Relaxed surfaces of AlF4 (I41/amd)

Miller indices refer to the conventional cell with roughly a = 6.8 Å, c = 9.8 Å. A slab's termination, or an adsorbate's site, needn't be the most stable one. Unless it was free, the lattice is the bulk crystal's, which may come from another functional.

A (110) slab (12 Al and 48 F atoms), relaxed in r2SCAN with the first 20 atoms held:
60
Lattice="6.8569 0 0 -0.107 6.8561 0 0 0 27.7418" pbc="T T F"
F 0.473 1.222 11.771
F 6.33 2.206 11.771
F 2.089 3.863 11.771
F 4.632 3.878 11.771
F 2.064 6.406 11.771
F 4.608 6.421 11.771
F 3.402 1.714 12.381
Al 3.428 0 12.973
Al 3.375 3.428 12.973
F 3.348 5.142 13.566
F 2.142 0.435 14.176
F 4.686 0.45 14.176
F 2.118 2.978 14.176
F 4.661 2.993 14.176
F 0.419 4.65 14.176
F 6.277 5.634 14.176
F -0.027 1.714 14.786
Al 1.687 1.714 15.379
Al 5.116 1.714 15.379
F 3.402 1.714 15.971
F 5.602 0.542 7.01
F 1.28 0.605 7.018
F 5.518 2.818 7.022
F 1.197 2.889 7.007
F 3.237 4.454 6.963
F 3.479 5.819 6.959
F 6.773 5.141 7.53
Al 0.029 0.065 8.161
Al 6.772 3.362 8.161
F -0.027 1.714 8.906
F 3.896 1.219 9.336
F 2.908 2.208 9.339
F 1.184 3.887 9.362
F 5.499 3.873 9.36
F 1.195 6.41 9.36
F 5.511 6.397 9.362
F 3.348 5.142 9.979
Al 1.627 5.138 10.554
Al 5.068 5.146 10.554
F -0.081 5.142 11.174
F 5.559 0.436 16.587
F 1.26 0.451 16.598
F 1.244 2.992 16.587
F 5.543 2.977 16.598
F 3.841 4.64 16.771
F 2.857 5.645 16.772
F -0.08 5.142 17.168
Al -0.037 3.431 17.779
Al 6.733 6.854 17.779
F -0.027 1.714 18.379
F 1.214 3.906 18.965
F 5.584 3.888 19.018
F 1.113 6.396 19.018
F 5.483 6.378 18.966
F 3.361 4.011 20.022
Al 4.755 5.133 20.005
Al 1.942 5.151 20.004
F 3.335 6.273 20.023
F 1.252 5.102 21.483
F 5.443 5.182 21.484

A (101) slab (8 Al and 32 F atoms), relaxed in r2SCAN with the first 16 atoms held:
40
Lattice="6.8032 0 0 -3.4016 5.9537 0 0 0 25.1336" pbc="T T F"
F 5.102 1.591 10.519
F -0.431 3.795 10.506
F 3.833 3.795 10.506
Al 0 2.067 10.85
Al 3.402 2.067 10.85
Al -1.701 5.044 10.85
F 0.431 0.339 11.194
F 2.97 0.339 11.194
F 1.701 2.543 11.182
F 1.701 4.499 12.543
F -0.431 2.344 12.59
F 3.833 2.344 12.59
F -1.701 4.548 12.578
F 1.701 5.65 13.345
Al -1.701 3.1 13.642
F 1.701 0.55 13.939
F 1.701 0.437 6.664
F 5.102 2.073 6.902
F 1.701 2.707 7.116
F -1.701 3.318 7.54
F 1.701 4.031 8.09
Al 1.701 1.149 8.153
F 0.363 1.774 9.085
F 3.039 1.774 9.085
F -1.701 5.578 9.107
F 5.102 1.568 14.595
F 1.701 1.705 14.739
F -0.436 3.777 14.735
F 3.838 3.777 14.735
F 1.701 3.551 16.067
F 0.462 5.781 16.177
F 2.939 5.781 16.177
Al 5.102 1.072 16.265
Al 0.015 4.012 16.547
Al 3.387 4.012 16.547
F -0.468 2.229 16.782
F 3.87 2.229 16.782
F -1.701 4.505 16.777
F 0.428 4.22 18.19
F 2.974 4.22 18.19

A (100) slab (16 Al and 64 F atoms), relaxed in r2SCAN with the first 40 atoms held:
80
Lattice="6.8032 0 0 0 9.7725 0 0 0 28.7959" pbc="T T F"
F 5.102 0.52 11.631
F 1.701 1.863 11.631
F 5.102 1.923 11.631
F 5.102 4.306 11.631
Al 0 4.886 11.631
Al 3.402 4.886 11.631
F 1.701 5.466 11.631
F 1.701 7.85 11.631
F 5.102 7.91 11.631
F 1.701 9.252 11.631
F 0.431 3.665 12.901
F 2.97 3.665 12.901
F 3.833 6.108 12.901
F 6.372 6.108 12.901
Al 1.701 2.443 13.332
Al 5.102 7.329 13.332
F 0.431 1.222 13.763
F 2.97 1.222 13.763
F 3.833 8.551 13.763
F 6.372 8.551 13.763
Al 0 0 15.033
Al 3.402 0 15.033
F 5.102 0.58 15.033
F 1.701 3.023 15.033
F 5.102 2.963 15.033
F 5.102 4.366 15.033
F 1.701 5.407 15.033
F 5.102 6.749 15.033
F 1.701 6.809 15.033
F 1.701 9.192 15.033
F 0.431 1.222 16.302
F 2.97 1.222 16.302
F 3.833 8.551 16.302
F 6.372 8.551 16.302
Al 1.701 2.443 16.733
Al 5.102 7.329 16.733
F 0.431 3.665 17.165
F 2.97 3.665 17.165
F 3.833 6.108 17.165
F 6.372 6.108 17.165
F 0.039 0.034 6.746
F 3.364 9.732 6.736
F 0.788 4.224 7.628
F 1.861 3.372 7.94
F 4.945 3.132 8.079
F 4.988 4.553 8.081
F 5.109 6.834 8.235
Al 3.395 9.724 8.37
Al 6.789 9.747 8.379
F 5.087 0.551 8.531
F 1.69 9.22 8.607
F 2.93 1.479 9.248
F 0.443 1.478 9.284
F 3.795 8.519 9.582
F 6.393 8.53 9.583
Al 5.101 7.268 9.866
Al 1.697 2.497 9.977
F 0.45 3.698 10.327
F 2.956 3.686 10.342
F 3.818 6.079 10.378
F 6.385 6.08 10.378
F 5.196 1.975 18.344
F 5.245 0.58 18.362
F 1.614 1.878 18.423
Al 0.046 4.848 18.437
Al 3.383 4.877 18.424
F 1.717 5.521 18.372
F 1.677 7.892 18.415
F 1.685 9.297 18.445
F 5.106 4.382 18.475
F 5.114 7.951 18.462
F 0.524 3.72 19.668
F 3.783 6.152 19.748
F 2.992 3.78 19.762
F 6.441 6.125 19.75
Al 5.123 7.193 20.018
Al 1.924 2.367 20.148
F 3.173 1.267 20.281
F 5.166 8.091 21.353
F 1.009 2.141 21.498
